Relaxed surfaces of PaNi2Be2Os (Cmmm)

Miller indices refer to the conventional cell with roughly a = 4.9 Å, b = 9.3 Å, c = 3.4 Å. A slab's termination, or an adsorbate's site, needn't be the most stable one. Unless it was free, the lattice is the bulk crystal's, which may come from another functional.

A (201) slab (24 Be, 24 Ni, 12 Os and 12 Pa atoms), relaxed in r2SCAN:
72
Lattice="8.3375 0 0 0 9.2718 0 0 0 27.3629" pbc="T T F"
Os 7.759 0 8.133
Be 5.768 3.237 8.545
Be 5.768 6.035 8.545
Be 1.495 1.303 8.554
Be 1.495 7.969 8.554
Pa 5.383 0 8.774
Ni 7.892 2.373 8.876
Pa 1.125 4.636 8.922
Ni 7.892 6.899 8.876
Ni 3.746 2.441 8.96
Ni 3.746 6.831 8.96
Os 2.913 0 9.844
Os 6.98 4.636 9.883
Ni 1.907 2.366 10.527
Pa 4.215 4.636 10.502
Ni 1.907 6.906 10.527
Pa 0.018 0 10.649
Ni 6.081 2.306 10.576
Ni 6.081 6.966 10.576
Be 4.02 1.698 10.941
Be 4.02 7.574 10.941
Be 8.175 2.944 10.954
Be 8.175 6.328 10.954
Os 5.498 0 11.686
Os 1.31 4.636 11.699
Be 6.953 1.691 12.507
Be 2.801 2.971 12.484
Be 2.801 6.301 12.484
Be 6.953 7.581 12.507
Pa 2.56 0 12.832
Ni 0.732 2.307 12.799
Ni 4.883 2.33 12.793
Pa 6.717 4.636 12.846
Ni 4.883 6.942 12.793
Ni 0.732 6.964 12.799
Os 8.177 0 13.671
Os 4.016 4.636 13.692
Pa 5.476 0 14.517
Pa 1.296 4.636 14.531
Ni 3.123 2.328 14.564
Ni 7.31 2.306 14.57
Ni 3.123 6.943 14.564
Ni 7.31 6.966 14.57
Be 1.054 1.665 14.879
Be 5.24 2.945 14.856
Be 5.24 6.327 14.856
Be 1.054 7.607 14.879
Os 2.545 0 15.663
Os 6.694 4.636 15.677
Be 4.018 1.692 16.409
Be 8.172 2.938 16.422
Be 8.172 6.334 16.422
Be 4.018 7.58 16.409
Pa 3.838 4.636 16.714
Ni 1.948 2.27 16.836
Ni 6.112 2.33 16.787
Ni 6.112 6.942 16.787
Ni 1.948 7.002 16.836
Pa 7.978 0 16.861
Os 5.213 0 17.48
Os 0.942 4.636 17.519
Pa 2.73 0 18.441
Ni 0.109 2.195 18.403
Ni 0.109 7.077 18.403
Ni 4.301 2.263 18.487
Ni 4.301 7.009 18.487
Pa 6.81 4.636 18.589
Be 6.425 1.399 18.818
Be 2.361 3.333 18.809
Be 2.361 5.939 18.809
Be 6.425 7.873 18.818
Os 4.434 4.636 19.23

A (201) slab (12 Be, 12 Ni, 6 Os and 6 Pa atoms), relaxed in r2SCAN with the first 12 atoms held:
36
Lattice="6.2346 0 0 0.6597 6.1996 0 0 0 26.3743" pbc="T T F"
Be 2.271 1.902 11.704
Ni 0.4 3.022 11.704
Be 4.763 4.143 11.704
Pa 0.73 6.122 11.704
Ni 3.847 6.122 11.704
Os 2.599 4.042 12.693
Ni 1.352 1.963 13.681
Pa 4.469 1.963 13.681
Be 0.436 3.942 13.681
Ni 4.799 5.063 13.681
Be 2.928 6.183 13.681
Os 0.764 6.083 14.67
Be 0.47 4.309 7.607
Be 2.56 6.188 7.607
Pa 4.529 1.897 7.9
Ni 1.187 2.273 7.91
Ni 4.508 5.26 7.91
Os 6.216 0.021 8.833
Ni 2.348 0.936 9.594
Ni 5.715 3.964 9.594
Pa 2.554 4.094 9.621
Be 0.459 2.047 9.858
Be 4.811 5.96 9.858
Os 4.463 1.97 10.71
Be 0.426 2.036 15.582
Be 4.824 5.991 15.582
Ni 2.284 0.958 15.729
Pa 2.616 4.024 15.684
Ni 5.7 4.03 15.729
Os 4.59 1.829 16.561
Ni 0.539 2.847 17.548
Ni 4.007 5.965 17.548
Pa 0.67 6.188 17.694
Be 2.625 2.022 17.792
Be 4.606 3.803 17.792
Os 2.26 4.42 18.265

A (221) slab (24 Be, 24 Ni, 12 Os and 12 Pa atoms), relaxed in r2SCAN:
72
Lattice="8.3375 0 0 -2.8488 10.0798 0 0 0 26.4119" pbc="T T F"
Pa 5.197 9.943 8.104
Be 1.527 8.758 8.16
Be 2.624 3.536 8.482
Ni 0.841 2.364 8.609
Ni 4.7 2.899 8.695
Ni 3.629 8.087 8.743
Ni -0.571 8.288 8.786
Os 5.542 0.546 8.912
Os 3.598 5.591 8.895
Be 5.616 7.008 8.865
Be 6.881 2.484 8.961
Pa 2.836 0.717 9.42
Pa 1.147 5.883 9.533
Be 5.688 4.512 9.797
Ni -0.588 3.777 10.448
Ni 1.855 8.622 10.367
Ni -2.35 8.718 10.358
Be 3.882 9.397 10.503
Os -0.166 1.182 10.564
Be 1.445 3.018 10.613
Ni 3.541 3.698 10.565
Os -1.314 6.311 10.562
Be -0.207 8.274 10.919
Pa 4.115 6.525 11.313
Pa 5.407 1.71 11.452
Be -1.414 10.059 11.87
Ni 1.89 4.43 12.223
Ni 6.054 4.446 12.156
Be -0.162 5.094 12.203
Os 2.719 1.958 12.331
Os 1.255 6.97 12.302
Be 2.723 8.862 12.4
Ni 4.856 9.509 12.409
Ni 0.677 9.558 12.36
Be 3.973 3.942 12.698
Pa -0.015 2.281 13.113
Pa -1.618 7.412 13.299
Be 2.731 5.751 13.714
Ni 1.849 0.184 14.003
Be 3.981 0.832 14.012
Ni 6.027 0.136 14.052
Os 5.449 2.724 14.11
Os 3.986 7.735 14.081
Be 6.866 4.6 14.209
Ni 4.814 5.264 14.189
Ni 0.65 5.248 14.256
Be 5.27 9.715 14.542
Pa 1.297 7.983 14.96
Pa 2.589 3.169 15.099
Be 6.911 1.42 15.493
Ni 3.163 5.996 15.847
Be 5.259 6.676 15.799
Os -1.468 8.512 15.848
Be 2.822 0.296 15.909
Os -0.32 3.383 15.85
Ni 4.849 1.072 16.045
Ni -1.046 5.917 15.964
Ni 0.716 0.976 16.054
Be 1.016 5.182 16.614
Pa 5.557 3.81 16.879
Pa 3.868 8.976 16.992
Be 1.088 2.686 17.546
Os 3.106 4.103 17.517
Be -0.177 7.21 17.451
Os 1.162 9.148 17.5
Ni 7.275 1.406 17.626
Ni 3.075 1.606 17.669
Ni 2.005 6.795 17.717
Ni 5.863 7.329 17.803
Be 4.081 6.158 17.929
Be 5.177 0.936 18.252
Pa -1.342 9.83 18.308

A (010) slab (6 Be, 6 Ni, 3 Os and 3 Pa atoms), relaxed in r2SCAN with the first 6 atoms held:
18
Lattice="3.3824 0 0 0 4.8736 0 0 0 27.7319" pbc="T T F"
Be 0 2.437 12.386
Ni 1.691 1.218 13.028
Ni 1.691 3.655 13.028
Be 0 0 13.67
Os 1.691 0 15.346
Pa 0 2.437 15.346
Be 0 0 7.799
Ni 1.691 1.159 8.52
Ni 1.691 3.715 8.52
Be 0 2.437 8.935
Pa 0 0 10.69
Os 1.691 2.437 10.725
Be 0 0 17.008
Ni 1.691 1.213 17.673
Ni 1.691 3.66 17.673
Be 0 2.437 18.335
Pa 0 0 19.896
Os 1.691 2.437 19.933

A (131) slab (24 Be, 24 Ni, 12 Os and 12 Pa atoms), relaxed in r2SCAN:
72
Lattice="6.2346 0 0 0.1398 11.8639 0 0 0 27.8981" pbc="T T F"
Ni 0.78 11.692 8.192
Be 4.672 0.094 8.635
Be 0.348 2.081 8.569
Be 4.608 6.142 8.68
Be 0.211 7.71 8.702
Pa 2.765 3.867 8.837
Ni 5.627 9.896 8.805
Os 2.51 1.344 8.875
Pa 2.704 9.577 8.911
Ni 5.666 4.243 9.019
Os 2.304 6.604 9.023
Ni 4.829 1.958 9.76
Ni 4.59 7.93 9.838
Ni 3.922 11.785 10.731
Pa 0.82 11.86 10.685
Os 0.781 2.883 10.834
Ni 3.987 5.751 10.797
Os 0.742 8.792 10.774
Be 4.894 9.869 10.784
Be 4.784 3.751 10.936
Pa 0.659 5.761 10.899
Be 2.976 1.978 10.999
Be 2.813 7.627 11.069
Ni 2.988 9.724 11.726
Ni 2.898 3.909 12.013
Be 2.974 5.983 12.751
Be 2.937 11.674 12.756
Ni 1.967 1.839 12.895
Pa 5.19 7.866 12.933
Be 1.128 9.923 12.855
Os 5.121 10.743 12.922
Pa 5.083 1.765 12.99
Be 0.963 3.759 13.028
Os 5.1 4.913 12.987
Ni 1.899 7.895 13.018
Ni 1.137 5.754 13.949
Ni 1.051 11.799 13.949
Os 3.183 0.775 14.911
Be 1.086 1.929 14.87
Pa 3.201 3.924 14.908
Ni 0.29 9.657 14.88
Ni 0.082 3.849 15.003
Os 3.302 6.809 14.976
Be 1.06 7.63 15.043
Pa 3.233 9.687 14.965
Be 5.486 5.878 15.142
Be 5.45 11.569 15.147
Ni 5.386 1.78 15.885
Ni 5.435 7.828 16.172
Be 5.611 9.925 16.829
Be 5.308 3.71 16.899
Be 3.499 1.938 16.962
Pa 1.529 11.791 16.999
Os 1.268 2.806 17.064
Be 3.529 7.683 17.114
Os 1.447 8.76 17.124
Ni 4.436 11.801 17.101
Pa 1.368 5.692 17.213
Ni 4.501 5.767 17.167
Ni 3.454 3.73 18.138
Ni 3.834 9.622 18.06
Ni 2.618 1.446 18.879
Os 6.12 10.949 18.875
Os 5.774 4.344 19.023
Pa 5.719 7.976 18.987
Pa 5.518 1.821 19.061
Ni 2.796 7.656 19.093
Be 1.978 9.843 19.196
Be 3.815 11.41 19.218
Be 1.701 3.607 19.329
Be 3.612 5.594 19.263
Ni 1.409 5.86 19.706

A (111) slab (20 Be, 20 Ni, 10 Os and 10 Pa atoms), relaxed in r2SCAN:
60
Lattice="6.2346 0 0 -1.2452 9.21 0 0 0 28.8089" pbc="T T F"
Be 2.36 4.392 8.081
Ni 0.372 5.25 8.076
Be 4.654 9.146 8.365
Pa 2.265 7.124 9.032
Ni -0.688 7.302 9.016
Ni 3.114 2.663 9.148
Pa -0.098 2.824 9.093
Os 1.668 0.615 9.238
Os 4.169 5.211 9.22
Be 4.007 0.747 9.703
Be 0.105 5.549 10.1
Ni 1.983 4.46 10.309
Ni 4.548 9.009 10.435
Be 0.236 8.029 10.85
Be 3.951 3.566 10.91
Ni 4.798 1.646 11.645
Pa 1.792 1.604 11.717
Os 2.388 8.496 11.659
Os -0.088 3.899 11.768
Ni 1.14 6.225 11.793
Pa 4.212 6.316 11.784
Be 2.087 4.421 12.544
Be 4.52 9.105 12.61
Ni 3.945 3.433 13.083
Ni 0.187 8.061 13.074
Be 5.785 2.36 13.516
Be 2.065 7.062 13.566
Ni 0.483 0.629 14.404
Pa 3.6 0.629 14.404
Os 1.723 2.912 14.359
Pa -0.14 5.234 14.404
Ni 2.978 5.234 14.404
Os 4.232 7.555 14.45
Be 3.89 3.405 15.243
Be 0.17 8.107 15.292
Ni 5.768 2.406 15.735
Ni 2.01 7.035 15.726
Be 1.435 1.362 16.199
Be 3.868 6.046 16.265
Pa 1.743 4.151 17.025
Ni 4.815 4.242 17.015
Os -0.191 6.568 17.041
Os 3.567 1.971 17.15
Pa 4.163 8.863 17.092
Ni 1.157 8.822 17.164
Be 2.004 6.901 17.899
Be 5.719 2.439 17.959
Ni 1.407 1.459 18.374
Ni 3.972 6.008 18.499
Be -0.384 4.918 18.709
Be 3.193 0.511 19.106
Os 5.533 0.642 19.571
Os 1.786 5.257 19.589
Pa -0.181 7.643 19.716
Ni 2.842 7.804 19.66
Ni 0.408 3.165 19.793
Pa 3.69 3.344 19.777
Be 1.301 1.322 20.444
Ni -0.651 5.218 20.733
Be 3.595 6.075 20.728

A (041) slab (24 Be, 24 Ni, 12 Os and 12 Pa atoms), relaxed in r2SCAN:
72
Lattice="8.5552 0 0 -2.7764 9.3435 0 0 0 26.9723" pbc="T T F"
Pa -2.545 9.32 8.104
Be 4.188 1.254 8.236
Be 3.049 5.914 8.26
Ni 2.019 1.818 8.763
Ni 1.8 4.151 8.82
Ni 1.031 6.687 8.804
Os 5.062 6.937 8.779
Os 6.463 1.562 8.853
Be 0.001 2.765 8.902
Ni 0.085 8.835 8.922
Be -1.151 6.979 8.999
Pa 3.042 8.543 9.596
Pa 4.828 3.961 9.677
Be 0.128 5.083 9.97
Be 1.756 0.491 10.441
Ni -0.248 1.207 10.627
Os 3.891 1.349 10.555
Ni 7.373 3.432 10.613
Os 2.503 5.794 10.616
Ni 6.679 5.775 10.652
Ni -2.318 8.154 10.674
Be 4.678 6.609 11.008
Be 6.162 1.689 11.115
Pa 1.878 3.144 11.427
Pa 0.467 7.682 11.623
Be 4.675 9.05 12.007
Be 6.178 4.329 12.245
Os -0.118 4.98 12.427
Ni 5.35 0.299 12.538
Ni 4.16 5.038 12.466
Ni 3.353 7.343 12.544
Os 1.134 0.303 12.645
Ni 4.824 2.694 12.584
Be 3.365 1.07 12.857
Be 2.097 5.612 12.996
Pa 7.788 2.28 13.491
Pa 6.221 6.967 13.481
Be 3.357 3.635 13.977
Be 2.089 8.177 14.115
Os 4.32 8.944 14.328
Ni 2.101 1.904 14.428
Ni 0.63 6.553 14.389
Ni 0.104 8.948 14.434
Ni 1.294 4.209 14.506
Os 5.572 4.267 14.546
Be -0.724 4.918 14.728
Be 0.779 0.197 14.966
Pa 4.987 1.565 15.349
Pa 3.576 6.103 15.546
Be -0.708 7.558 15.857
Be 0.776 2.638 15.964
Ni 7.772 1.093 16.298
Ni 7.33 3.472 16.321
Ni 5.702 8.04 16.345
Os 2.951 3.453 16.357
Ni 6.636 5.815 16.359
Os 1.563 7.898 16.417
Be 3.698 8.756 16.531
Be 5.326 4.164 17.002
Pa 0.626 5.286 17.296
Pa 2.412 0.704 17.377
Be 6.605 2.268 17.974
Ni 5.369 0.412 18.05
Be 5.453 6.482 18.07
Os -1.009 7.685 18.119
Os 0.392 2.31 18.193
Ni 4.423 2.56 18.168
Ni 3.654 5.096 18.152
Ni 3.435 7.429 18.209
Be 2.405 3.333 18.712
Be 1.266 7.993 18.736
Pa 5.223 9.271 18.868
